Relaxed structures from a DFT study of SiH4 adsorbed on bare wurtzite ZnO(10-10)

They can include metastable forms and reference structures, such as a clean host or a free molecule. Learned potentials proposed many of the starting structures, and made any amorphous part.

A slab (H4O64SiZn64), relaxed in r2SCAN+rVV10 with the first 64 atoms held:
133
Lattice="12.9027 0 0 0 10.3924 0 0 0 26" pbc="T T F"
O 1.611 1.972 5
O 4.837 1.972 5
O 8.062 1.972 5
O 11.288 1.972 5
O 1.611 7.168 5
O 4.837 7.168 5
O 8.062 7.168 5
O 11.288 7.168 5
Zn 1.607 0.163 5.344
Zn 4.833 0.163 5.344
Zn 8.059 0.163 5.344
Zn 11.284 0.163 5.344
Zn 1.607 5.359 5.344
Zn 4.833 5.359 5.344
Zn 8.059 5.359 5.344
Zn 11.284 5.359 5.344
Zn 3.224 2.578 5.815
Zn 6.45 2.578 5.815
Zn 9.675 2.578 5.815
Zn 12.901 2.578 5.815
Zn 3.224 7.774 5.815
Zn 6.45 7.774 5.815
Zn 9.675 7.774 5.815
Zn 12.901 7.774 5.815
O 3.22 4.541 5.964
O 6.446 4.541 5.964
O 9.671 4.541 5.964
O 12.897 4.541 5.964
O 3.22 9.737 5.964
O 6.446 9.737 5.964
O 9.671 9.737 5.964
O 12.897 9.737 5.964
O 0.003 1.941 7.765
O 3.228 1.941 7.765
O 6.454 1.941 7.765
O 9.68 1.941 7.765
O 0.003 7.137 7.765
O 3.228 7.137 7.765
O 6.454 7.137 7.765
O 9.68 7.137 7.765
Zn -0.001 5.179 7.878
Zn 3.225 5.179 7.878
Zn 6.45 5.179 7.878
Zn 9.676 5.179 7.878
Zn -0.001 10.376 7.878
Zn 3.225 10.376 7.878
Zn 6.45 10.376 7.878
Zn 9.676 10.376 7.878
Zn 1.616 2.556 8.675
Zn 4.841 2.556 8.675
Zn 8.067 2.556 8.675
Zn 11.293 2.556 8.675
Zn 1.616 7.752 8.675
Zn 4.841 7.752 8.675
Zn 8.067 7.752 8.675
Zn 11.293 7.752 8.675
O 1.612 4.53 8.758
O 4.838 4.53 8.758
O 8.064 4.53 8.758
O 11.289 4.53 8.758
O 1.612 9.726 8.758
O 4.838 9.726 8.758
O 8.064 9.726 8.758
O 11.289 9.726 8.758
O 1.615 1.931 10.555
O 4.827 1.936 10.564
O 8.063 1.932 10.56
O 11.298 1.935 10.56
Zn 1.614 5.154 10.639
Zn 4.841 5.152 10.641
Zn 8.065 5.153 10.642
Zn 11.288 5.153 10.641
O 1.614 7.129 10.557
O 4.841 7.128 10.56
O 8.067 7.129 10.56
O 11.291 7.129 10.56
Zn 1.612 10.353 10.637
Zn 4.838 10.356 10.639
Zn 8.067 10.35 10.643
Zn 11.295 10.354 10.641
Zn 0.014 2.59 11.449
Zn 6.447 2.578 11.438
Zn 9.681 2.578 11.436
Zn 0.002 7.769 11.441
Zn 3.227 7.768 11.439
Zn 6.454 7.779 11.437
Zn 9.679 7.78 11.439
Zn 3.21 2.588 11.46
O -0.001 4.548 11.548
O 3.227 4.546 11.549
O 3.224 9.729 11.548
O 6.453 4.536 11.552
O 9.676 4.536 11.552
O 0.004 9.728 11.555
O 6.451 9.737 11.552
O 9.682 9.738 11.555
O 0 1.949 13.339
O 6.456 7.138 13.35
O 6.446 1.943 13.354
O 9.678 1.943 13.352
O 3.213 1.95 13.36
O 0.013 7.138 13.359
O 3.215 7.136 13.356
O 9.68 7.142 13.352
Zn 0.017 5.163 13.498
Zn 3.21 5.16 13.498
Zn 6.451 5.173 13.498
Zn 9.678 5.176 13.498
Zn 3.238 10.382 13.47
Zn 6.452 10.371 13.501
Zn 9.686 10.372 13.505
Zn 12.9 10.384 13.484
Zn 4.83 2.766 13.965
Zn 8.063 2.762 13.963
Zn 11.294 2.77 13.954
Zn 4.837 7.946 13.961
Zn 1.615 7.978 13.969
Zn 8.066 7.961 13.967
Zn 11.297 7.952 13.968
Zn 1.602 2.692 14.153
O 1.614 4.543 14.318
O 4.836 4.575 14.315
O 8.065 4.57 14.316
O 11.294 4.577 14.314
O 1.62 9.791 14.334
O 4.835 9.755 14.311
O 8.068 9.769 14.318
O 11.302 9.762 14.323
H 1.277 1.829 15.792
H 3.323 0.557 16.23
Si 1.989 0.906 16.759
H 1.109 10.155 17.056
H 2.15 1.75 17.971

A slab (H4O64SiZn64), relaxed in r2SCAN+rVV10 with the first 64 atoms held:
133
Lattice="12.9027 0 0 0 10.3924 0 0 0 26" pbc="T T F"
O 1.611 1.972 5
O 4.837 1.972 5
O 8.062 1.972 5
O 11.288 1.972 5
O 1.611 7.168 5
O 4.837 7.168 5
O 8.062 7.168 5
O 11.288 7.168 5
Zn 1.607 0.163 5.344
Zn 4.833 0.163 5.344
Zn 8.059 0.163 5.344
Zn 11.284 0.163 5.344
Zn 1.607 5.359 5.344
Zn 4.833 5.359 5.344
Zn 8.059 5.359 5.344
Zn 11.284 5.359 5.344
Zn 3.224 2.578 5.815
Zn 6.45 2.578 5.815
Zn 9.675 2.578 5.815
Zn 12.901 2.578 5.815
Zn 3.224 7.774 5.815
Zn 6.45 7.774 5.815
Zn 9.675 7.774 5.815
Zn 12.901 7.774 5.815
O 3.22 4.541 5.964
O 6.446 4.541 5.964
O 9.671 4.541 5.964
O 12.897 4.541 5.964
O 3.22 9.737 5.964
O 6.446 9.737 5.964
O 9.671 9.737 5.964
O 12.897 9.737 5.964
O 0.003 1.941 7.765
O 3.228 1.941 7.765
O 6.454 1.941 7.765
O 9.68 1.941 7.765
O 0.003 7.137 7.765
O 3.228 7.137 7.765
O 6.454 7.137 7.765
O 9.68 7.137 7.765
Zn -0.001 5.179 7.878
Zn 3.225 5.179 7.878
Zn 6.45 5.179 7.878
Zn 9.676 5.179 7.878
Zn -0.001 10.376 7.878
Zn 3.225 10.376 7.878
Zn 6.45 10.376 7.878
Zn 9.676 10.376 7.878
Zn 1.616 2.556 8.675
Zn 4.841 2.556 8.675
Zn 8.067 2.556 8.675
Zn 11.293 2.556 8.675
Zn 1.616 7.752 8.675
Zn 4.841 7.752 8.675
Zn 8.067 7.752 8.675
Zn 11.293 7.752 8.675
O 1.612 4.53 8.758
O 4.838 4.53 8.758
O 8.064 4.53 8.758
O 11.289 4.53 8.758
O 1.612 9.726 8.758
O 4.838 9.726 8.758
O 8.064 9.726 8.758
O 11.289 9.726 8.758
O 1.616 1.932 10.56
O 4.841 1.932 10.559
O 8.065 1.933 10.559
O 11.291 1.933 10.557
Zn 1.613 5.16 10.639
Zn 4.841 5.154 10.643
Zn 8.069 5.159 10.641
Zn 11.289 5.157 10.637
O 1.602 7.133 10.564
O 4.838 7.128 10.56
O 8.073 7.131 10.56
O 11.292 7.127 10.555
Zn 1.615 10.348 10.641
Zn 4.839 10.349 10.642
Zn 8.062 10.349 10.64
Zn 11.291 10.35 10.639
Zn 0.002 2.572 11.439
Zn 3.228 2.583 11.437
Zn 6.454 2.584 11.439
Zn 9.679 2.572 11.441
Zn 3.221 7.774 11.438
Zn 6.456 7.774 11.436
Zn 9.691 7.786 11.449
O 12.901 4.532 11.548
Zn 12.887 7.784 11.461
O 0.002 9.741 11.549
O 9.677 9.744 11.548
O 3.225 4.541 11.552
O 6.456 4.541 11.555
O 9.681 4.532 11.554
O 3.227 9.732 11.552
O 6.451 9.733 11.552
O 3.231 1.943 13.35
O 9.677 7.145 13.34
O 6.454 1.946 13.353
O 9.69 1.941 13.358
O 12.893 1.939 13.356
O 3.221 7.139 13.354
O 6.453 7.139 13.352
O 12.891 7.147 13.361
Zn 0.014 5.186 13.47
Zn 3.226 5.176 13.5
Zn 6.461 5.176 13.505
Zn 9.673 5.189 13.483
Zn 3.226 10.37 13.498
Zn 6.453 10.373 13.498
Zn 9.694 10.359 13.498
Zn 12.887 10.356 13.498
Zn 1.611 2.749 13.961
Zn 4.841 2.766 13.967
Zn 8.071 2.756 13.968
Zn 11.292 2.781 13.967
Zn 1.605 7.963 13.964
Zn 4.838 7.958 13.964
Zn 8.069 7.967 13.955
Zn 11.28 7.889 14.153
O 1.61 4.559 14.311
O 4.842 4.574 14.318
O 8.076 4.565 14.324
O 11.297 4.594 14.331
O 11.291 9.739 14.318
O 1.611 9.773 14.315
O 4.84 9.766 14.316
O 8.069 9.774 14.314
H 10.981 7.018 15.786
H 0.066 5.67 16.266
Si 11.632 6.058 16.761
H 10.705 4.943 17.025
H 11.782 6.884 17.986

A slab (H4O64SiZn64), relaxed in r2SCAN+rVV10 with the first 64 atoms held:
133
Lattice="12.9027 0 0 0 10.3924 0 0 0 26" pbc="T T F"
O 1.611 1.972 5
O 4.837 1.972 5
O 8.062 1.972 5
O 11.288 1.972 5
O 1.611 7.168 5
O 4.837 7.168 5
O 8.062 7.168 5
O 11.288 7.168 5
Zn 1.607 0.163 5.344
Zn 4.833 0.163 5.344
Zn 8.059 0.163 5.344
Zn 11.284 0.163 5.344
Zn 1.607 5.359 5.344
Zn 4.833 5.359 5.344
Zn 8.059 5.359 5.344
Zn 11.284 5.359 5.344
Zn 3.224 2.578 5.815
Zn 6.45 2.578 5.815
Zn 9.675 2.578 5.815
Zn 12.901 2.578 5.815
Zn 3.224 7.774 5.815
Zn 6.45 7.774 5.815
Zn 9.675 7.774 5.815
Zn 12.901 7.774 5.815
O 3.22 4.541 5.964
O 6.446 4.541 5.964
O 9.671 4.541 5.964
O 12.897 4.541 5.964
O 3.22 9.737 5.964
O 6.446 9.737 5.964
O 9.671 9.737 5.964
O 12.897 9.737 5.964
O 0.003 1.941 7.765
O 3.228 1.941 7.765
O 6.454 1.941 7.765
O 9.68 1.941 7.765
O 0.003 7.137 7.765
O 3.228 7.137 7.765
O 6.454 7.137 7.765
O 9.68 7.137 7.765
Zn -0.001 5.179 7.878
Zn 3.225 5.179 7.878
Zn 6.45 5.179 7.878
Zn 9.676 5.179 7.878
Zn -0.001 10.376 7.878
Zn 3.225 10.376 7.878
Zn 6.45 10.376 7.878
Zn 9.676 10.376 7.878
Zn 1.616 2.556 8.675
Zn 4.841 2.556 8.675
Zn 8.067 2.556 8.675
Zn 11.293 2.556 8.675
Zn 1.616 7.752 8.675
Zn 4.841 7.752 8.675
Zn 8.067 7.752 8.675
Zn 11.293 7.752 8.675
O 1.612 4.53 8.758
O 4.838 4.53 8.758
O 8.064 4.53 8.758
O 11.289 4.53 8.758
O 1.612 9.726 8.758
O 4.838 9.726 8.758
O 8.064 9.726 8.758
O 11.289 9.726 8.758
O 1.615 1.932 10.555
O 4.833 1.935 10.563
O 8.072 1.935 10.563
O 11.291 1.932 10.555
Zn 1.619 5.153 10.639
Zn 4.839 5.152 10.642
Zn 8.065 5.152 10.641
Zn 11.285 5.153 10.639
O 1.619 7.128 10.557
O 4.84 7.128 10.559
O 8.065 7.128 10.559
O 11.287 7.128 10.557
Zn 1.616 10.354 10.637
Zn 4.837 10.354 10.642
Zn 8.067 10.353 10.642
Zn 11.287 10.354 10.637
Zn 0.002 2.593 11.435
Zn 6.453 2.579 11.435
Zn 0.002 7.763 11.432
Zn 3.228 7.777 11.44
Zn 6.453 7.78 11.436
Zn 9.677 7.777 11.44
Zn 3.216 2.58 11.455
Zn 9.69 2.58 11.454
O 0.001 4.55 11.54
O 0.001 9.722 11.534
O 3.228 4.538 11.552
O 6.452 4.537 11.551
O 9.676 4.538 11.552
O 3.224 9.736 11.557
O 6.452 9.738 11.552
O 9.679 9.736 11.557
O 0.002 1.944 13.312
O 0.002 7.134 13.348
O 6.453 7.142 13.349
O 3.216 1.948 13.367
O 6.452 1.944 13.352
O 9.69 1.948 13.366
O 3.221 7.138 13.353
O 9.684 7.137 13.353
Zn 0.001 10.376 13.449
Zn 0.001 5.161 13.487
Zn 3.215 5.167 13.499
Zn 6.453 5.177 13.496
Zn 9.689 5.167 13.499
Zn 3.222 10.377 13.502
Zn 6.452 10.372 13.501
Zn 9.682 10.376 13.502
Zn 4.837 2.767 13.961
Zn 8.069 2.766 13.96
Zn 1.61 7.965 13.96
Zn 4.837 7.956 13.962
Zn 8.069 7.957 13.962
Zn 11.296 7.964 13.959
Zn 1.597 2.724 14.063
Zn 11.309 2.725 14.06
O 1.608 4.56 14.316
O 4.838 4.575 14.314
O 8.067 4.574 14.314
O 11.297 4.56 14.316
O 1.599 9.775 14.321
O 4.836 9.765 14.318
O 8.068 9.766 14.318
O 11.305 9.773 14.319
H 1.214 1.975 15.943
H 11.694 1.962 15.941
Si 0.004 1.542 16.716
H 0.011 0.081 16.897
H 0.001 2.288 17.993

A slab (H4O64SiZn64), relaxed in r2SCAN+rVV10 with the first 64 atoms held:
133
Lattice="12.9027 0 0 0 10.3924 0 0 0 26" pbc="T T F"
O 1.611 1.972 5
O 4.837 1.972 5
O 8.062 1.972 5
O 11.288 1.972 5
O 1.611 7.168 5
O 4.837 7.168 5
O 8.062 7.168 5
O 11.288 7.168 5
Zn 1.607 0.163 5.344
Zn 4.833 0.163 5.344
Zn 8.059 0.163 5.344
Zn 11.284 0.163 5.344
Zn 1.607 5.359 5.344
Zn 4.833 5.359 5.344
Zn 8.059 5.359 5.344
Zn 11.284 5.359 5.344
Zn 3.224 2.578 5.815
Zn 6.45 2.578 5.815
Zn 9.675 2.578 5.815
Zn 12.901 2.578 5.815
Zn 3.224 7.774 5.815
Zn 6.45 7.774 5.815
Zn 9.675 7.774 5.815
Zn 12.901 7.774 5.815
O 3.22 4.541 5.964
O 6.446 4.541 5.964
O 9.671 4.541 5.964
O 12.897 4.541 5.964
O 3.22 9.737 5.964
O 6.446 9.737 5.964
O 9.671 9.737 5.964
O 12.897 9.737 5.964
O 0.003 1.941 7.765
O 3.228 1.941 7.765
O 6.454 1.941 7.765
O 9.68 1.941 7.765
O 0.003 7.137 7.765
O 3.228 7.137 7.765
O 6.454 7.137 7.765
O 9.68 7.137 7.765
Zn -0.001 5.179 7.878
Zn 3.225 5.179 7.878
Zn 6.45 5.179 7.878
Zn 9.676 5.179 7.878
Zn -0.001 10.376 7.878
Zn 3.225 10.376 7.878
Zn 6.45 10.376 7.878
Zn 9.676 10.376 7.878
Zn 1.616 2.556 8.675
Zn 4.841 2.556 8.675
Zn 8.067 2.556 8.675
Zn 11.293 2.556 8.675
Zn 1.616 7.752 8.675
Zn 4.841 7.752 8.675
Zn 8.067 7.752 8.675
Zn 11.293 7.752 8.675
O 1.612 4.53 8.758
O 4.838 4.53 8.758
O 8.064 4.53 8.758
O 11.289 4.53 8.758
O 1.612 9.726 8.758
O 4.838 9.726 8.758
O 8.064 9.726 8.758
O 11.289 9.726 8.758
O 1.614 1.929 10.555
O 4.833 1.935 10.56
O 8.064 1.933 10.559
O 11.296 1.934 10.56
Zn 1.614 5.154 10.64
Zn 4.841 5.154 10.64
Zn 8.066 5.154 10.642
Zn 11.29 5.153 10.641
O 1.615 7.128 10.558
O 4.841 7.128 10.559
O 8.066 7.129 10.56
O 11.29 7.128 10.559
Zn 1.613 10.349 10.641
Zn 4.837 10.354 10.64
Zn 8.065 10.351 10.642
Zn 11.292 10.353 10.641
Zn 0.011 2.584 11.447
Zn 6.448 2.58 11.437
Zn 9.68 2.58 11.435
Zn 0.001 7.772 11.44
Zn 3.228 7.773 11.44
Zn 6.453 7.78 11.438
Zn 9.679 7.779 11.438
Zn 3.216 2.583 11.45
O 0.001 4.542 11.55
O 3.228 4.542 11.548
O 6.453 4.538 11.553
O 9.678 4.538 11.555
O 0 9.73 11.552
O 3.226 9.731 11.553
O 6.45 9.738 11.553
O 9.678 9.737 11.553
O 12.899 1.945 13.346
O 3.224 1.949 13.351
O 6.448 1.946 13.353
O 9.676 1.945 13.351
O 0.007 7.133 13.354
O 3.223 7.134 13.354
O 6.453 7.144 13.351
O 9.678 7.141 13.352
Zn 0.015 5.162 13.497
Zn 3.218 5.162 13.493
Zn 6.454 5.18 13.498
Zn 9.682 5.178 13.502
Zn 3.23 10.379 13.494
Zn 6.448 10.374 13.501
Zn 9.68 10.373 13.501
Zn 12.898 10.376 13.493
Zn 4.834 2.77 13.963
Zn 8.063 2.767 13.963
Zn 11.29 2.769 13.958
Zn 1.615 7.97 13.961
Zn 4.835 7.956 13.965
Zn 8.066 7.965 13.966
Zn 11.297 7.954 13.966
Zn 1.605 2.688 14.101
O 1.618 4.547 14.317
O 4.84 4.579 14.32
O 8.067 4.574 14.319
O 11.296 4.575 14.323
O 1.613 9.778 14.318
O 4.837 9.764 14.321
O 8.064 9.772 14.319
O 11.291 9.762 14.32
H 1.524 2.064 15.909
H 3.318 3.581 16.533
Si 2.02 3.027 16.973
H 0.988 4.055 17.196
H 2.195 2.168 18.168

A slab (H4O64SiZn64), relaxed in r2SCAN+rVV10 with the first 64 atoms held:
133
Lattice="12.9027 0 0 0 10.3924 0 0 0 26" pbc="T T F"
O 1.611 1.972 5
O 4.837 1.972 5
O 8.062 1.972 5
O 11.288 1.972 5
O 1.611 7.168 5
O 4.837 7.168 5
O 8.062 7.168 5
O 11.288 7.168 5
Zn 1.607 0.163 5.344
Zn 4.833 0.163 5.344
Zn 8.059 0.163 5.344
Zn 11.284 0.163 5.344
Zn 1.607 5.359 5.344
Zn 4.833 5.359 5.344
Zn 8.059 5.359 5.344
Zn 11.284 5.359 5.344
Zn 3.224 2.578 5.815
Zn 6.45 2.578 5.815
Zn 9.675 2.578 5.815
Zn 12.901 2.578 5.815
Zn 3.224 7.774 5.815
Zn 6.45 7.774 5.815
Zn 9.675 7.774 5.815
Zn 12.901 7.774 5.815
O 3.22 4.541 5.964
O 6.446 4.541 5.964
O 9.671 4.541 5.964
O 12.897 4.541 5.964
O 3.22 9.737 5.964
O 6.446 9.737 5.964
O 9.671 9.737 5.964
O 12.897 9.737 5.964
O 0.003 1.941 7.765
O 3.228 1.941 7.765
O 6.454 1.941 7.765
O 9.68 1.941 7.765
O 0.003 7.137 7.765
O 3.228 7.137 7.765
O 6.454 7.137 7.765
O 9.68 7.137 7.765
Zn -0.001 5.179 7.878
Zn 3.225 5.179 7.878
Zn 6.45 5.179 7.878
Zn 9.676 5.179 7.878
Zn -0.001 10.376 7.878
Zn 3.225 10.376 7.878
Zn 6.45 10.376 7.878
Zn 9.676 10.376 7.878
Zn 1.616 2.556 8.675
Zn 4.841 2.556 8.675
Zn 8.067 2.556 8.675
Zn 11.293 2.556 8.675
Zn 1.616 7.752 8.675
Zn 4.841 7.752 8.675
Zn 8.067 7.752 8.675
Zn 11.293 7.752 8.675
O 1.612 4.53 8.758
O 4.838 4.53 8.758
O 8.064 4.53 8.758
O 11.289 4.53 8.758
O 1.612 9.726 8.758
O 4.838 9.726 8.758
O 8.064 9.726 8.758
O 11.289 9.726 8.758
O 1.614 1.927 10.541
O 4.82 1.95 10.573
O 8.066 1.942 10.569
O 11.312 1.95 10.574
Zn 1.613 5.177 10.609
Zn 4.847 5.157 10.628
Zn 8.065 5.151 10.649
Zn 11.283 5.157 10.628
O 1.614 7.14 10.559
O 4.825 7.13 10.565
O 8.066 7.127 10.562
O 11.306 7.13 10.565
Zn 1.614 10.352 10.636
Zn 4.84 10.366 10.638
Zn 8.065 10.356 10.64
Zn 11.289 10.366 10.637
Zn 6.441 2.583 11.448
Zn 9.69 2.583 11.448
Zn 6.446 7.775 11.438
Zn 9.685 7.775 11.438
Zn 0.043 2.55 11.496
Zn 3.185 2.55 11.496
O 0.015 4.526 11.517
O 3.212 4.526 11.518
Zn 0.016 7.803 11.457
Zn 3.213 7.803 11.459
O 6.451 9.735 11.544
O 9.679 9.735 11.545
O 3.229 9.754 11.548
O 12.901 9.755 11.548
O 6.446 4.543 11.56
O 9.684 4.544 11.561
O 0.009 7.127 13.346
O 3.218 7.126 13.348
O 0.088 1.98 13.392
O 3.141 1.979 13.391
O 6.44 1.951 13.367
O 9.692 1.952 13.367
Zn 3.309 5.171 13.358
Zn 12.82 5.172 13.357
O 6.441 7.131 13.355
O 9.691 7.132 13.355
Zn 6.442 5.163 13.517
Zn 9.688 5.164 13.518
Zn 0.027 10.387 13.494
Zn 3.202 10.386 13.493
Zn 6.452 10.374 13.492
Zn 9.678 10.375 13.492
Zn 11.306 7.976 13.95
Zn 4.793 2.709 13.994
Zn 11.338 2.711 13.995
Zn 8.066 2.756 13.973
Zn 8.066 7.945 13.955
Zn 4.825 7.974 13.952
Zn 1.614 7.867 14.19
O 4.815 4.539 14.315
O 11.315 4.54 14.317
O 8.065 4.569 14.321
O 1.614 9.717 14.3
O 4.829 9.782 14.295
O 8.065 9.757 14.298
O 11.302 9.783 14.295
O 1.613 4.691 14.358
Zn 1.615 2.409 14.581
H 1.607 6.818 15.755
Si 1.611 5.276 15.897
H 1.619 2.446 16.121
H 0.373 4.982 16.641
H 2.851 4.993 16.64
